Relaxed structures from a DFT study of Ta at the coincidence interface of Mo(110) with bcc Ta(110)

They can include metastable forms and reference structures, such as a clean host or a free molecule. Learned potentials proposed many of the starting structures, and made any amorphous part.

A periodic cell (Mo54Ta33), relaxed in r2SCAN with the first 17 atoms held:
87
Lattice="8.1857 0 0 -2.7286 7.7175 0 -0.6268 1.2572 22.9193" pbc="T T T"
Ta 3.364 1.287 19.558
Ta 6.138 2.074 19.581
Ta 0.764 3.126 19.567
Ta 3.575 4.18 19.581
Ta -1.836 4.964 19.558
Ta 0.819 6.128 19.581
Ta 3.491 6.987 19.611
Ta -2.021 7.843 19.581
Mo 5.173 5.881 21.932
Mo 1.683 8.348 21.932
Mo 3.439 3.192 22.01
Mo 6.141 3.328 22.01
Mo -0.281 5.822 22.01
Mo 2.494 5.797 21.977
Mo -1.053 8.415 22.01
Mo 4.36 8.436 21.977
Mo 0.693 3.268 22.154
Mo 0.418 0.719 1.307
Mo 3.184 0.692 1.297
Mo 5.89 0.717 1.308
Mo -0.53 3.322 1.3
Mo 2.238 3.29 1.307
Mo 4.955 3.298 1.315
Mo -1.411 5.875 1.311
Mo 1.336 5.853 1.308
Mo 4.058 5.864 1.286
Mo 1.33 2.006 3.519
Mo 4.061 2.007 3.516
Mo 6.788 2.003 3.52
Mo 0.419 4.583 3.516
Mo 3.147 4.58 3.521
Mo 5.871 4.58 3.519
Mo -0.493 7.15 3.513
Mo 2.241 7.15 3.519
Mo 4.966 7.152 3.527
Mo 2.232 3.285 5.739
Mo 4.065 5.876 5.739
Mo 0.418 0.721 5.755
Mo 3.147 0.717 5.754
Mo 5.878 0.722 5.75
Mo -0.493 3.293 5.751
Mo 4.97 3.29 5.751
Mo -1.397 5.87 5.753
Mo 1.328 5.868 5.752
Mo 1.328 2.007 7.984
Mo 4.064 1.984 7.979
Mo 6.79 2.004 7.985
Mo 0.397 4.584 7.981
Ta 3.147 4.579 7.984
Mo 5.901 4.583 7.985
Mo -0.49 7.158 7.969
Mo 2.232 7.172 7.979
Mo 4.972 7.155 7.986
Mo 0.438 0.702 10.193
Mo 3.148 0.72 10.198
Mo 5.883 0.719 10.203
Mo -0.481 3.285 10.196
Mo 2.223 3.287 10.215
Mo 4.973 3.303 10.212
Mo -1.399 5.863 10.196
Mo 1.304 5.876 10.199
Mo 4.05 5.883 10.207
Mo 5.804 4.476 12.448
Ta 6.899 1.948 12.482
Ta 1.418 1.998 12.543
Ta 4.122 2.099 12.483
Ta 0.292 4.564 12.519
Ta 3.053 4.67 12.496
Ta 4.999 7.03 12.5
Ta 2.2 7.237 12.548
Ta -0.497 7.136 12.582
Ta -1.852 5.191 14.941
Ta 3.402 1.088 14.984
Ta 6.066 2.182 15.039
Ta 0.71 3.162 15.038
Ta 3.585 3.97 15.047
Ta 0.911 5.982 14.979
Ta 3.557 6.934 15.024
Ta -2.054 8.053 14.975
Ta 7.549 1.196 17.291
Ta 2.091 2.157 17.297
Ta 4.859 3.115 17.272
Ta -0.579 4.093 17.272
Ta 2.164 5.054 17.299
Ta 4.889 6.021 17.272
Ta -0.596 6.98 17.279
Ta 2.112 7.928 17.285

A periodic cell (Mo54Ta33), relaxed in r2SCAN with the first 17 atoms held:
87
Lattice="8.1857 0 0 -2.7286 7.7175 0 -0.6268 1.2572 22.9193" pbc="T T T"
Ta 3.364 1.287 19.558
Ta 6.138 2.074 19.581
Ta 0.764 3.126 19.567
Ta 3.575 4.18 19.581
Ta -1.836 4.964 19.558
Ta 0.819 6.128 19.581
Ta 3.491 6.987 19.611
Ta -2.021 7.843 19.581
Mo 5.173 5.881 21.932
Mo 1.683 8.348 21.932
Mo 3.439 3.192 22.01
Mo 6.141 3.328 22.01
Mo -0.281 5.822 22.01
Mo 2.494 5.797 21.977
Mo -1.053 8.415 22.01
Mo 4.36 8.436 21.977
Mo 0.693 3.268 22.154
Mo 0.418 0.719 1.308
Mo 3.184 0.692 1.297
Mo 5.89 0.718 1.308
Mo -0.531 3.321 1.3
Mo 2.237 3.291 1.307
Mo 4.955 3.299 1.315
Mo -1.41 5.875 1.311
Mo 1.336 5.853 1.307
Mo 4.058 5.865 1.287
Mo 1.332 2.005 3.516
Mo 4.056 2.01 3.516
Mo 6.786 2.004 3.516
Mo 0.421 4.582 3.52
Mo 3.146 4.58 3.525
Mo 5.868 4.583 3.52
Mo -0.49 7.149 3.514
Mo 2.243 7.149 3.523
Mo 4.968 7.15 3.524
Mo 5.869 0.71 5.739
Mo -0.486 3.305 5.739
Mo 0.422 0.718 5.753
Mo 3.148 0.717 5.755
Mo 2.239 3.296 5.752
Mo 4.964 3.296 5.752
Mo -1.396 5.87 5.753
Mo 1.331 5.865 5.754
Mo 4.056 5.864 5.75
Mo 1.351 2.006 7.98
Mo 4.033 2.005 7.979
Ta 6.787 2.006 7.983
Mo 0.419 4.584 7.985
Mo 3.143 4.581 7.987
Mo 5.87 4.604 7.985
Mo 4.979 7.132 7.983
Mo -0.483 7.152 7.969
Mo 2.239 7.15 7.984
Mo 0.439 0.702 10.197
Mo 3.148 0.72 10.197
Mo 5.876 0.705 10.214
Mo -0.471 3.295 10.208
Mo 2.233 3.297 10.203
Mo 4.973 3.302 10.213
Mo -1.4 5.864 10.195
Mo 1.305 5.875 10.195
Mo 4.045 5.871 10.196
Mo 5.802 4.478 12.448
Ta 6.902 1.947 12.494
Ta 4.122 2.099 12.483
Ta 0.295 4.562 12.512
Ta 3.055 4.667 12.485
Ta 5.002 7.028 12.505
Ta 2.203 7.235 12.54
Ta 1.42 1.996 12.551
Ta -0.495 7.135 12.582
Ta -1.85 5.191 14.941
Ta 3.401 1.088 14.984
Ta 6.063 2.183 15.044
Ta 0.707 3.162 15.039
Ta 3.582 3.971 15.043
Ta 0.912 5.982 14.977
Ta 3.558 6.936 15.023
Ta -2.054 8.053 14.977
Ta 7.549 1.195 17.292
Ta 2.091 2.157 17.298
Ta 4.858 3.115 17.272
Ta -0.579 4.092 17.272
Ta 2.165 5.054 17.297
Ta 4.889 6.021 17.271
Ta -0.596 6.98 17.279
Ta 2.113 7.927 17.284

A periodic cell (Mo54Ta33), relaxed in r2SCAN with the first 17 atoms held:
87
Lattice="8.1857 0 0 -2.7286 7.7175 0 -0.6268 1.2572 22.9193" pbc="T T T"
Ta 3.364 1.287 19.558
Ta 6.138 2.074 19.581
Ta 0.764 3.126 19.567
Ta 3.575 4.18 19.581
Ta -1.836 4.964 19.558
Ta 0.819 6.128 19.581
Ta 3.491 6.987 19.611
Ta -2.021 7.843 19.581
Mo 5.173 5.881 21.932
Mo 1.683 8.348 21.932
Mo 3.439 3.192 22.01
Mo 6.141 3.328 22.01
Mo -0.281 5.822 22.01
Mo 2.494 5.797 21.977
Mo -1.053 8.415 22.01
Mo 4.36 8.436 21.977
Mo 0.693 3.268 22.154
Mo 0.417 0.719 1.309
Mo 3.183 0.691 1.298
Mo 5.889 0.717 1.305
Mo -0.531 3.321 1.3
Mo 2.237 3.289 1.306
Mo 4.955 3.298 1.316
Mo -1.411 5.875 1.31
Mo 1.335 5.852 1.308
Mo 4.057 5.864 1.287
Mo 1.331 2.004 3.515
Mo 4.059 2.007 3.518
Mo 6.785 2.004 3.522
Mo 0.42 4.581 3.515
Mo 3.149 4.577 3.523
Mo 5.867 4.582 3.52
Mo 2.241 7.148 3.523
Mo -0.495 7.15 3.512
Mo 4.964 7.152 3.526
Mo -0.5 3.285 5.738
Mo 4.965 3.29 5.75
Mo 1.338 5.876 5.737
Mo 0.415 0.718 5.751
Mo 3.151 0.721 5.754
Mo 5.875 0.72 5.755
Mo 2.24 3.291 5.753
Mo -1.402 5.87 5.755
Mo 4.058 5.869 5.75
Mo 1.336 1.987 7.979
Mo 4.058 2 7.98
Mo 6.783 2.005 7.988
Ta 0.417 4.582 7.982
Mo 3.169 4.576 7.985
Mo 5.855 4.585 7.985
Mo -0.496 7.174 7.967
Mo 2.24 7.152 7.983
Mo 4.966 7.155 7.984
Mo 0.436 0.699 10.198
Mo 3.147 0.723 10.197
Mo 5.882 0.715 10.196
Mo -0.488 3.275 10.208
Mo 2.229 3.295 10.202
Mo 4.969 3.3 10.216
Mo -1.403 5.861 10.194
Mo 1.31 5.885 10.213
Mo 4.044 5.872 10.196
Ta 6.897 1.946 12.483
Ta 1.419 1.995 12.55
Ta 4.121 2.094 12.479
Mo 5.798 4.479 12.452
Ta 0.288 4.56 12.519
Ta 3.051 4.663 12.496
Ta 4.995 7.029 12.499
Ta 2.198 7.23 12.537
Ta -0.501 7.134 12.587
Ta -1.852 5.191 14.943
Ta 3.403 1.087 14.984
Ta 6.067 2.184 15.04
Ta 0.712 3.162 15.039
Ta 3.585 3.968 15.048
Ta 0.911 5.982 14.977
Ta 3.556 6.933 15.021
Ta -2.055 8.053 14.977
Ta 7.55 1.195 17.291
Ta 2.092 2.157 17.297
Ta 4.86 3.115 17.272
Ta -0.578 4.092 17.272
Ta 2.164 5.054 17.298
Ta 4.889 6.021 17.271
Ta -0.596 6.98 17.279
Ta 2.113 7.927 17.283

A periodic cell (Mo54Ta33), relaxed in r2SCAN with the first 17 atoms held:
87
Lattice="8.1857 0 0 -2.7286 7.7175 0 -0.6268 1.2572 22.9193" pbc="T T T"
Ta 3.364 1.287 19.558
Ta 6.138 2.074 19.581
Ta 0.764 3.126 19.567
Ta 3.575 4.18 19.581
Ta -1.836 4.964 19.558
Ta 0.819 6.128 19.581
Ta 3.491 6.987 19.611
Ta -2.021 7.843 19.581
Mo 5.173 5.881 21.932
Mo 1.683 8.348 21.932
Mo 3.439 3.192 22.01
Mo 6.141 3.328 22.01
Mo -0.281 5.822 22.01
Mo 2.494 5.797 21.977
Mo -1.053 8.415 22.01
Mo 4.36 8.436 21.977
Mo 0.693 3.268 22.154
Mo 0.417 0.719 1.308
Mo 3.183 0.692 1.297
Mo 5.889 0.718 1.307
Mo -0.531 3.321 1.3
Mo 2.238 3.29 1.305
Mo 4.955 3.299 1.316
Mo -1.409 5.874 1.31
Mo 1.337 5.852 1.309
Mo 4.058 5.865 1.286
Mo 1.33 2.005 3.52
Mo 4.057 2.009 3.518
Mo 6.784 2.005 3.518
Mo 0.422 4.58 3.518
Mo 3.148 4.579 3.527
Mo 5.872 4.58 3.52
Mo -0.49 7.147 3.512
Mo 2.24 7.15 3.519
Mo 4.966 7.151 3.522
Mo 0.425 0.73 5.738
Mo 4.965 3.29 5.749
Mo 1.329 5.862 5.75
Mo 4.051 5.856 5.738
Mo 3.15 0.721 5.755
Mo 5.872 0.721 5.753
Mo -0.49 3.296 5.75
Mo 2.239 3.294 5.756
Mo -1.394 5.864 5.755
Mo 1.33 2.008 7.984
Mo 4.051 2.005 7.98
Mo 6.777 2.025 7.984
Mo 0.421 4.579 7.982
Mo 3.146 4.575 7.99
Mo 5.887 4.562 7.985
Mo -0.466 7.152 7.968
Mo 2.217 7.152 7.979
Ta 4.97 7.152 7.982
Mo 0.445 0.711 10.211
Mo 3.151 0.72 10.197
Mo 5.882 0.715 10.201
Mo -0.479 3.286 10.196
Mo 2.231 3.296 10.197
Mo 4.973 3.298 10.216
Mo -1.401 5.86 10.194
Mo 1.302 5.873 10.2
Mo 4.037 5.861 10.208
Ta 6.896 1.944 12.494
Ta 1.416 1.992 12.541
Ta 4.118 2.097 12.478
Mo 5.806 4.474 12.451
Ta 0.294 4.559 12.512
Ta 3.054 4.666 12.486
Ta 4.999 7.025 12.506
Ta 2.201 7.236 12.547
Ta -0.496 7.131 12.588
Ta -1.851 5.189 14.943
Ta 3.401 1.089 14.985
Ta 6.062 2.182 15.044
Ta 0.708 3.16 15.036
Ta 3.585 3.974 15.044
Ta 0.911 5.981 14.978
Ta 3.557 6.936 15.024
Ta -2.054 8.053 14.975
Ta 7.55 1.195 17.291
Ta 2.091 2.157 17.296
Ta 4.857 3.116 17.272
Ta -0.579 4.092 17.272
Ta 2.164 5.054 17.297
Ta 4.889 6.022 17.272
Ta -0.596 6.98 17.279
Ta 2.112 7.928 17.285

A periodic cell (Mo54Ta33), relaxed in r2SCAN with the first 17 atoms held:
87
Lattice="8.1857 0 0 -2.7286 7.7175 0 -0.6268 1.2572 22.9193" pbc="T T T"
Ta 3.364 1.287 19.558
Ta 6.138 2.074 19.581
Ta 0.764 3.126 19.567
Ta 3.575 4.18 19.581
Ta -1.836 4.964 19.558
Ta 0.819 6.128 19.581
Ta 3.491 6.987 19.611
Ta -2.021 7.843 19.581
Mo 5.173 5.881 21.932
Mo 1.683 8.348 21.932
Mo 3.439 3.192 22.01
Mo 6.141 3.328 22.01
Mo -0.281 5.822 22.01
Mo 2.494 5.797 21.977
Mo -1.053 8.415 22.01
Mo 4.36 8.436 21.977
Mo 0.693 3.268 22.154
Mo 0.418 0.718 1.309
Mo 3.184 0.691 1.295
Mo 5.889 0.717 1.308
Mo -0.531 3.32 1.299
Mo 2.238 3.289 1.307
Mo 4.955 3.298 1.316
Mo -1.41 5.874 1.311
Mo 1.335 5.852 1.31
Mo 4.057 5.864 1.285
Mo 1.331 2.003 3.517
Mo 4.058 2.007 3.519
Mo 6.788 2.002 3.518
Mo 0.423 4.579 3.516
Mo 3.145 4.58 3.524
Mo 5.869 4.58 3.517
Mo -0.493 7.148 3.516
Mo 2.241 7.148 3.521
Mo 4.964 7.152 3.524
Mo 4.96 3.282 5.739
Mo -1.391 5.876 5.74
Mo 1.332 5.866 5.75
Mo 0.419 0.722 5.751
Mo 3.149 0.719 5.758
Mo 5.873 0.715 5.75
Mo -0.49 3.291 5.753
Mo 2.236 3.29 5.752
Mo 4.054 5.868 5.753
Mo 1.332 2.002 7.981
Mo 4.052 1.998 7.981
Mo 6.794 1.983 7.984
Mo 0.438 4.579 7.982
Mo 3.123 4.577 7.985
Ta 5.876 4.58 7.985
Mo -0.488 7.153 7.97
Mo 2.235 7.152 7.981
Mo 4.962 7.169 7.982
Mo 0.436 0.701 10.197
Mo 3.148 0.719 10.191
Mo 5.88 0.711 10.203
Mo -0.479 3.281 10.194
Mo 2.228 3.292 10.203
Mo 4.966 3.291 10.226
Mo -1.395 5.869 10.209
Mo 1.304 5.873 10.199
Mo 4.04 5.87 10.194
Ta 6.899 1.939 12.493
Ta 1.417 1.991 12.541
Ta 4.12 2.094 12.479
Mo 5.8 4.472 12.453
Ta 0.29 4.555 12.517
Ta 3.049 4.664 12.496
Ta 4.995 7.023 12.504
Ta 2.199 7.23 12.538
Ta -0.499 7.131 12.579
Ta -1.849 5.194 14.943
Ta 3.401 1.087 14.983
Ta 6.065 2.187 15.044
Ta 0.712 3.162 15.037
Ta 3.588 3.971 15.047
Ta 0.915 5.98 14.975
Ta 3.557 6.937 15.022
Ta -2.056 8.055 14.974
Ta 7.551 1.196 17.291
Ta 2.092 2.158 17.297
Ta 4.86 3.117 17.274
Ta -0.577 4.094 17.272
Ta 2.166 5.055 17.297
Ta 4.891 6.023 17.272
Ta -0.595 6.982 17.278
Ta 2.114 7.929 17.284

A periodic cell (Mo54Ta33), relaxed in r2SCAN with the first 17 atoms held:
87
Lattice="8.1857 0 0 -2.7286 7.7175 0 -0.6268 1.2572 22.9193" pbc="T T T"
Ta 3.364 1.287 19.558
Ta 6.138 2.074 19.581
Ta 0.764 3.126 19.567
Ta 3.575 4.18 19.581
Ta -1.836 4.964 19.558
Ta 0.819 6.128 19.581
Ta 3.491 6.987 19.611
Ta -2.021 7.843 19.581
Mo 5.173 5.881 21.932
Mo 1.683 8.348 21.932
Mo 3.439 3.192 22.01
Mo 6.141 3.328 22.01
Mo -0.281 5.822 22.01
Mo 2.494 5.797 21.977
Mo -1.053 8.415 22.01
Mo 4.36 8.436 21.977
Mo 0.693 3.268 22.154
Mo 0.418 0.719 1.308
Mo 3.184 0.691 1.296
Mo 5.89 0.718 1.308
Mo -0.532 3.321 1.299
Mo 2.237 3.29 1.307
Mo 4.954 3.299 1.317
Mo -1.41 5.875 1.311
Mo 1.336 5.852 1.309
Mo 4.058 5.864 1.284
Mo 1.33 2.005 3.514
Mo 4.06 2.007 3.516
Mo 6.784 2.005 3.518
Mo 0.419 4.582 3.516
Mo 3.147 4.579 3.527
Mo 5.868 4.582 3.521
Mo -0.49 7.148 3.512
Mo 2.244 7.147 3.521
Mo 4.967 7.151 3.528
Mo 0.411 0.71 5.739
Mo 2.245 3.303 5.739
Mo 4.968 3.294 5.75
Mo 1.333 5.867 5.75
Mo 3.153 0.716 5.757
Mo 5.875 0.717 5.751
Mo -0.495 3.297 5.753
Mo -1.4 5.864 5.753
Mo 4.058 5.866 5.754
Ta 1.329 2.007 7.981
Mo 4.078 2.001 7.978
Mo 6.764 2.008 7.985
Mo 0.41 4.602 7.98
Mo 3.149 4.578 7.989
Mo 5.875 4.586 7.987
Mo -0.479 7.135 7.968
Mo 2.244 7.148 7.981
Mo 4.97 7.151 7.986
Mo 0.431 0.691 10.211
Mo 3.149 0.72 10.197
Mo 5.881 0.714 10.203
Mo -0.48 3.285 10.195
Mo 2.237 3.306 10.215
Mo 4.975 3.301 10.216
Mo -1.401 5.858 10.195
Mo 1.305 5.877 10.2
Mo 4.044 5.871 10.19
Mo 5.803 4.478 12.445
Ta 6.898 1.947 12.495
Ta 4.123 2.095 12.484
Ta 0.291 4.561 12.518
Ta 3.055 4.665 12.486
Ta 5 7.029 12.498
Ta 2.203 7.233 12.541
Ta 1.419 1.996 12.552
Ta -0.494 7.135 12.588
Ta -1.854 5.189 14.941
Ta 3.402 1.088 14.986
Ta 6.062 2.183 15.045
Ta 0.707 3.16 15.04
Ta 3.58 3.97 15.044
Ta 0.91 5.982 14.978
Ta 3.557 6.936 15.021
Ta -2.054 8.051 14.976
Ta 7.55 1.194 17.291
Ta 2.091 2.157 17.298
Ta 4.857 3.115 17.272
Ta -0.58 4.092 17.272
Ta 2.164 5.053 17.297
Ta 4.889 6.021 17.271
Ta -0.597 6.979 17.28
Ta 2.113 7.927 17.284

A periodic cell (Mo54Ta33), relaxed in r2SCAN with the first 17 atoms held:
87
Lattice="8.1857 0 0 -2.7286 7.7175 0 -0.6268 1.2572 22.9193" pbc="T T T"
Ta 3.364 1.287 19.558
Ta 6.138 2.074 19.581
Ta 0.764 3.126 19.567
Ta 3.575 4.18 19.581
Ta -1.836 4.964 19.558
Ta 0.819 6.128 19.581
Ta 3.491 6.987 19.611
Ta -2.021 7.843 19.581
Mo 5.173 5.881 21.932
Mo 1.683 8.348 21.932
Mo 3.439 3.192 22.01
Mo 6.141 3.328 22.01
Mo -0.281 5.822 22.01
Mo 2.494 5.797 21.977
Mo -1.053 8.415 22.01
Mo 4.36 8.436 21.977
Mo 0.693 3.268 22.154
Mo 0.417 0.72 1.308
Mo 3.183 0.692 1.295
Mo 5.889 0.718 1.307
Mo -0.532 3.322 1.299
Mo 2.236 3.29 1.307
Mo 4.954 3.299 1.315
Mo -1.411 5.875 1.311
Mo 1.335 5.853 1.308
Mo 4.057 5.865 1.285
Mo 1.328 2.006 3.514
Mo 4.057 2.009 3.516
Mo 6.784 2.004 3.518
Mo 0.419 4.581 3.517
Mo 3.145 4.579 3.523
Mo 5.868 4.582 3.52
Mo -0.494 7.149 3.511
Mo 2.241 7.148 3.517
Mo 4.964 7.152 3.524
Mo -0.494 3.295 5.749
Mo 4.965 3.293 5.747
Mo 1.327 5.866 5.749
Mo 4.055 5.867 5.748
Mo 0.416 0.72 5.751
Mo 3.147 0.719 5.751
Mo 5.873 0.72 5.75
Mo 2.236 3.294 5.751
Mo -1.401 5.867 5.751
Mo 1.328 2.006 7.972
Mo 4.051 2.003 7.969
Mo 6.784 2.006 7.974
Mo 0.416 4.582 7.971
Mo 3.143 4.579 7.975
Mo 5.875 4.583 7.974
Mo -0.492 7.152 7.963
Mo 2.234 7.153 7.971
Mo 4.966 7.153 7.972
Mo 0.436 0.706 10.179
Mo 3.146 0.722 10.181
Mo 5.875 0.72 10.179
Mo -0.478 3.288 10.182
Mo 2.23 3.295 10.179
Mo 4.964 3.296 10.19
Mo -1.402 5.865 10.172
Mo 1.304 5.88 10.181
Mo 4.04 5.878 10.182
Ta 5.798 4.482 12.447
Ta 6.912 1.933 12.476
Ta 1.426 1.994 12.537
Ta 4.12 2.103 12.48
Ta 0.334 4.565 12.492
Ta 3.026 4.678 12.483
Ta 4.982 7.076 12.475
Ta 2.192 7.247 12.536
Ta -0.501 7.134 12.569
Ta 3.4 1.083 14.988
Ta 6.06 2.176 15.035
Ta 0.7 3.161 15.029
Ta 3.59 3.961 15.038
Ta -1.839 5.197 15.008
Ta 0.917 5.981 14.971
Ta 3.565 6.916 15.012
Ta -2.054 8.053 14.969
Ta 7.551 1.193 17.287
Ta 2.092 2.155 17.296
Ta 4.858 3.112 17.276
Ta -0.574 4.088 17.28
Ta 2.167 5.052 17.293
Ta 4.887 6.021 17.28
Ta -0.595 6.978 17.282
Ta 2.115 7.925 17.283

A periodic cell (Mo54Ta33), relaxed in r2SCAN with the first 17 atoms held:
87
Lattice="8.1857 0 0 -2.7286 7.7175 0 -0.6268 1.2572 22.9193" pbc="T T T"
Ta 3.364 1.287 19.558
Ta 6.138 2.074 19.581
Ta 0.764 3.126 19.567
Ta 3.575 4.18 19.581
Ta -1.836 4.964 19.558
Ta 0.819 6.128 19.581
Ta 3.491 6.987 19.611
Ta -2.021 7.843 19.581
Mo 5.173 5.881 21.932
Mo 1.683 8.348 21.932
Mo 3.439 3.192 22.01
Mo 6.141 3.328 22.01
Mo -0.281 5.822 22.01
Mo 2.494 5.797 21.977
Mo -1.053 8.415 22.01
Mo 4.36 8.436 21.977
Mo 0.693 3.268 22.154
Mo 0.417 0.72 1.309
Mo 3.183 0.692 1.296
Mo 5.889 0.718 1.307
Mo -0.532 3.322 1.297
Mo 2.237 3.291 1.307
Mo 4.955 3.298 1.316
Mo -1.41 5.875 1.311
Mo 1.336 5.853 1.308
Mo 4.058 5.864 1.285
Mo 1.327 2.007 3.517
Mo 4.056 2.01 3.516
Mo 6.785 2.004 3.522
Mo 0.421 4.581 3.52
Mo 3.149 4.578 3.523
Mo 5.87 4.581 3.521
Mo 2.242 7.149 3.517
Mo -0.495 7.151 3.512
Mo 4.967 7.15 3.524
Mo 5.881 0.73 5.738
Mo 4.968 3.295 5.749
Mo 1.323 5.855 5.737
Mo 0.419 0.723 5.751
Mo 3.145 0.722 5.757
Mo -0.493 3.295 5.755
Mo 2.235 3.291 5.751
Mo -1.4 5.865 5.753
Mo 4.06 5.864 5.752
Mo 1.324 2.01 7.982
Mo 4.045 2.023 7.978
Mo 6.786 2.008 7.988
Mo 0.416 4.582 7.984
Mo 3.155 4.558 7.985
Mo 5.882 4.581 7.987
Mo -0.509 7.156 7.968
Ta 2.239 7.152 7.981
Mo 4.992 7.152 7.981
Mo 0.439 0.703 10.198
Mo 3.147 0.721 10.197
Mo 5.889 0.725 10.213
Mo -0.481 3.285 10.19
Mo 2.229 3.294 10.203
Mo 4.972 3.303 10.215
Mo -1.405 5.86 10.194
Mo 1.296 5.865 10.213
Mo 4.044 5.871 10.195
Mo 5.804 4.477 12.444
Ta 6.896 1.947 12.483
Ta 1.416 1.997 12.544
Ta 4.117 2.098 12.484
Ta 0.293 4.562 12.511
Ta 3.054 4.667 12.498
Ta 4.998 7.026 12.504
Ta 2.2 7.236 12.548
Ta -0.498 7.137 12.588
Ta -1.852 5.187 14.941
Ta 3.402 1.087 14.986
Ta 6.066 2.178 15.04
Ta 0.711 3.162 15.037
Ta 3.586 3.969 15.048
Ta 0.909 5.981 14.977
Ta 3.556 6.932 15.025
Ta -2.054 8.051 14.977
Ta 7.549 1.194 17.291
Ta 2.091 2.157 17.297
Ta 4.859 3.115 17.272
Ta -0.579 4.092 17.271
Ta 2.164 5.054 17.298
Ta 4.89 6.02 17.272
Ta -0.596 6.979 17.279
Ta 2.113 7.927 17.285

A periodic cell (Mo54Ta33), relaxed in r2SCAN with the first 17 atoms held:
87
Lattice="8.1857 0 0 -2.7286 7.7175 0 -0.6268 1.2572 22.9193" pbc="T T T"
Ta 3.364 1.287 19.558
Ta 6.138 2.074 19.581
Ta 0.764 3.126 19.567
Ta 3.575 4.18 19.581
Ta -1.836 4.964 19.558
Ta 0.819 6.128 19.581
Ta 3.491 6.987 19.611
Ta -2.021 7.843 19.581
Mo 5.173 5.881 21.932
Mo 1.683 8.348 21.932
Mo 3.439 3.192 22.01
Mo 6.141 3.328 22.01
Mo -0.281 5.822 22.01
Mo 2.494 5.797 21.977
Mo -1.053 8.415 22.01
Mo 4.36 8.436 21.977
Mo 0.693 3.268 22.154
Mo 0.416 0.718 1.307
Mo 3.183 0.691 1.297
Mo 5.888 0.717 1.308
Mo -0.532 3.321 1.301
Mo 2.237 3.289 1.307
Mo 4.954 3.298 1.313
Mo -1.41 5.874 1.31
Mo 1.336 5.851 1.308
Mo 4.058 5.864 1.286
Mo 1.327 2.005 3.515
Mo 4.057 2.007 3.52
Mo 6.783 2.003 3.52
Mo 0.421 4.578 3.516
Mo 3.148 4.577 3.525
Mo 5.869 4.58 3.524
Mo -0.493 7.147 3.51
Mo 2.243 7.146 3.519
Mo 4.963 7.151 3.524
Mo 3.155 0.727 5.741
Mo -1.408 5.854 5.738
Mo 0.413 0.72 5.754
Mo 5.875 0.72 5.751
Mo -0.496 3.29 5.751
Mo 2.239 3.294 5.751
Mo 4.965 3.29 5.753
Mo 1.332 5.861 5.752
Mo 4.055 5.861 5.751
Mo 1.318 2.024 7.979
Mo 4.054 2.001 7.982
Mo 6.78 2.006 7.986
Mo 0.424 4.559 7.98
Mo 3.15 4.572 7.987
Mo 5.875 4.58 7.99
Mo 2.26 7.147 7.979
Ta -0.489 7.151 7.97
Mo 4.947 7.15 7.981
Mo 0.434 0.699 10.198
Mo 3.153 0.727 10.207
Mo 5.882 0.713 10.202
Mo -0.482 3.28 10.197
Mo 2.229 3.295 10.203
Mo 4.971 3.298 10.21
Mo -1.411 5.847 10.206
Mo 1.303 5.871 10.2
Mo 4.04 5.868 10.196
Mo 5.803 4.477 12.442
Ta 6.896 1.944 12.486
Ta 4.12 2.095 12.476
Ta 0.293 4.559 12.519
Ta 3.053 4.663 12.489
Ta 4.997 7.028 12.505
Ta 2.201 7.231 12.546
Ta 1.415 1.994 12.55
Ta -0.498 7.133 12.589
Ta -1.849 5.194 14.941
Ta 3.404 1.09 14.984
Ta 6.067 2.186 15.042
Ta 0.713 3.163 15.04
Ta 3.586 3.973 15.045
Ta 0.913 5.983 14.978
Ta 3.558 6.938 15.024
Ta -2.053 8.054 14.977
Ta 7.551 1.197 17.291
Ta 2.093 2.158 17.297
Ta 4.86 3.117 17.272
Ta -0.578 4.093 17.271
Ta 2.166 5.055 17.298
Ta 4.89 6.023 17.271
Ta -0.596 6.981 17.279
Ta 2.113 7.929 17.284
